Relaxed structures: In0.4375Al0.4375Ga0.125As0.875P0.125/Zn0.5625Cd0.4375S0.375Te0.625 on InP(110)

Each layer is strained to the substrate's lattice, and an alloy is one quasirandom cell.

Bulk In0.4375Al0.4375Ga0.125As0.875P0.125, strained in its (110) plane (7 Al, 14 As, 2 Ga, 7 In and 2 P atoms), relaxed in r2SCAN+rVV10:
32
Lattice="8.3226 0 0 0 11.77 0 0 0 8.1685" pbc="T T T"
Al 0.042 0.011 1.039
As 2.075 4.199 1.021
In 4.114 5.859 1.036
As 1.954 10.213 1.044
As 6.348 10.409 1.032
In 4.102 0 1.05
As 6.251 4.346 1.122
In 0.052 5.891 1.074
As 0.007 1.444 3.074
Al 2.053 2.869 3.102
Al 6.28 2.898 3.1
As 4.068 7.49 3.07
Al 2.011 8.826 3.1
In 6.319 8.869 3.137
As 4.164 1.555 3.178
P 0.111 7.374 3.178
As 6.362 4.463 5.003
Al 0.054 5.9 5.047
As 1.958 4.322 5.097
In 4.112 5.847 5.09
As 2.065 10.328 5.078
P 6.244 10.511 5.096
Ga 4.161 11.754 5.082
Al 8.309 11.754 5.09
As 4.067 1.466 7.039
As 0.089 7.354 7.038
As 0.107 1.354 7.139
Al 2.044 2.872 7.101
In 6.287 2.893 7.113
As 4.069 7.467 7.141
Ga 2.043 8.876 7.109
In 6.272 8.905 7.076

Bulk Zn0.5625Cd0.4375S0.375Te0.625, strained in its (110) plane (7 Cd, 6 S, 10 Te and 9 Zn atoms), relaxed in r2SCAN+rVV10:
32
Lattice="8.3226 0 0 0 11.77 0 0 0 8.6828" pbc="T T T"
Te 6.39 4.461 1.039
S 2.034 10.368 1.001
S 6.308 10.374 1.012
Zn 4.166 11.496 1.015
Te 1.895 4.339 1.129
Zn 0.024 6.155 1.074
Zn 0.024 11.664 1.144
Cd 4.105 5.934 1.23
Cd 2.033 8.835 3.031
Cd 6.293 8.813 3.033
Te 4.081 1.307 3.1
S 0.011 7.312 3.096
S 0.102 1.178 3.174
Zn 1.871 2.72 3.2
Cd 6.444 2.78 3.232
S 4.154 7.478 3.206
Zn 0.026 0.064 5.242
Cd 4.104 6.118 5.332
Te 2.013 4.279 5.351
Te 6.284 4.416 5.481
Cd 0.037 6.28 5.515
Te 1.933 10.118 5.504
Te 6.406 10.137 5.49
Cd 4.162 11.709 5.488
Te 8.318 1.34 7.578
Zn 2.024 2.961 7.61
Zn 6.292 2.959 7.628
Te 4.152 7.615 7.7
Te 4.162 1.484 7.755
S 0.016 7.525 7.84
Zn 1.883 8.938 7.849
Zn 6.447 8.934 7.846

A superlattice of the two layers (14 Al, 28 As, 14 Cd, 4 Ga, 14 In, 4 P, 12 S, 20 Te and 18 Zn atoms), relaxed in r2SCAN:
128
Lattice="8.3226 0 0 0 11.77 0 0 0 33.7027" pbc="T T T"
As 6.371 10.314 0.961
As 2.034 4.295 1.082
As 6.289 4.339 1.114
As 1.93 10.25 1.139
Al 0 11.746 1.145
In 4.146 5.794 1.163
In 0.02 5.935 1.191
In 4.142 11.67 1.192
As 8.312 1.483 3.113
Al 2.036 2.914 3.121
Al 6.28 2.946 3.125
As 4.063 7.54 3.101
As 4.163 1.596 3.211
Al 2.004 8.882 3.174
In 6.307 8.93 3.167
P 0.097 7.446 3.251
As 6.351 4.51 5.03
Al 8.305 0.029 5.134
Ga 4.156 0.053 5.137
As 1.952 4.358 5.132
Al 0.048 5.94 5.097
In 4.1 5.899 5.129
As 2.065 10.383 5.142
P 6.234 10.568 5.131
As 4.061 1.522 7.092
Al 2.036 2.924 7.142
In 6.282 2.946 7.14
As 0.085 7.405 7.084
In 6.266 8.958 7.111
As 0.099 1.405 7.176
As 4.061 7.52 7.182
Ga 2.037 8.932 7.159
Al 0.034 0.07 9.249
As 2.069 4.262 9.221
As 6.346 10.455 9.247
In 4.099 0.051 9.267
As 6.246 4.412 9.307
In 4.107 5.918 9.25
In 0.048 5.951 9.295
As 1.946 10.268 9.257
As 0 1.525 11.268
Al 2.051 2.946 11.302
Al 6.274 2.983 11.285
As 4.058 7.529 11.297
Al 2.003 8.868 11.298
As 4.164 1.632 11.373
P 0.108 7.413 11.413
In 6.312 8.906 11.35
As 6.353 4.534 13.202
As 2.055 10.413 13.225
Al 8.299 0.045 13.265
Ga 4.161 0.052 13.265
As 1.968 4.38 13.318
Al 0.056 5.973 13.322
P 6.243 10.574 13.29
In 4.112 5.938 13.369
Al 2.035 2.791 15.213
In 6.268 2.813 15.183
Ga 2.042 8.96 15.221
As 0.087 1.324 15.347
As 4.062 1.385 15.303
As 0.105 7.439 15.333
In 6.286 8.977 15.266
As 4.061 7.604 15.399
S 2.048 10.316 17.197
Zn 4.128 11.605 17.182
Te 1.938 4.233 17.436
Te 6.341 4.475 17.435
Cd 4.056 6.032 17.448
Zn 0.064 6.101 17.365
S 6.276 10.443 17.369
Zn 0.037 11.713 17.366
Cd 2.045 8.813 19.267
Cd 6.303 8.772 19.311
Te 4.074 1.247 19.385
S 0.032 7.268 19.387
S 0.105 1.128 19.483
Zn 1.88 2.644 19.544
S 4.157 7.445 19.52
Cd 6.435 2.712 19.584
Zn 0.033 0.01 21.548
Cd 4.115 6.07 21.63
Te 2.02 4.236 21.657
Te 6.297 4.371 21.813
Cd 0.048 6.242 21.804
Te 1.936 10.057 21.778
Te 6.419 10.08 21.783
Cd 4.169 11.639 21.773
Te 0.016 1.289 23.885
Zn 2.045 2.908 23.911
Te 4.182 1.432 24.036
Zn 6.317 2.908 23.957
Te 4.158 7.568 23.996
S 0.022 7.475 24.131
Zn 1.887 8.891 24.139
Zn 6.453 8.885 24.135
Zn 0.031 6.098 26.039
S 2.044 10.32 25.975
S 6.315 10.33 25.976
Zn 4.178 11.451 25.982
Te 1.903 4.279 26.117
Te 6.402 4.396 26.063
Zn 0.031 11.608 26.128
Cd 4.116 5.875 26.193
S 0.022 7.3 28.031
Cd 2.05 8.82 28.031
Cd 6.29 8.784 27.998
Te 4.083 1.227 28.089
S 0.106 1.1 28.175
Zn 1.876 2.637 28.178
S 4.16 7.435 28.162
Cd 6.446 2.701 28.259
Cd 4.11 5.998 30.221
Te 2.005 4.2 30.323
Zn 0.034 11.768 30.257
Cd 0.044 6.196 30.377
Te 6.301 4.339 30.506
Te 1.937 10.046 30.545
Te 6.402 10.082 30.466
Cd 4.156 11.652 30.503
Te 0.008 1.389 32.568
Te 4.15 7.467 32.612
Te 4.159 1.593 32.662
Zn 2.008 3.075 32.708
S 0.013 7.369 32.733
Zn 6.32 3.065 32.788
Zn 6.456 8.8 32.782
Zn 1.872 8.818 32.891
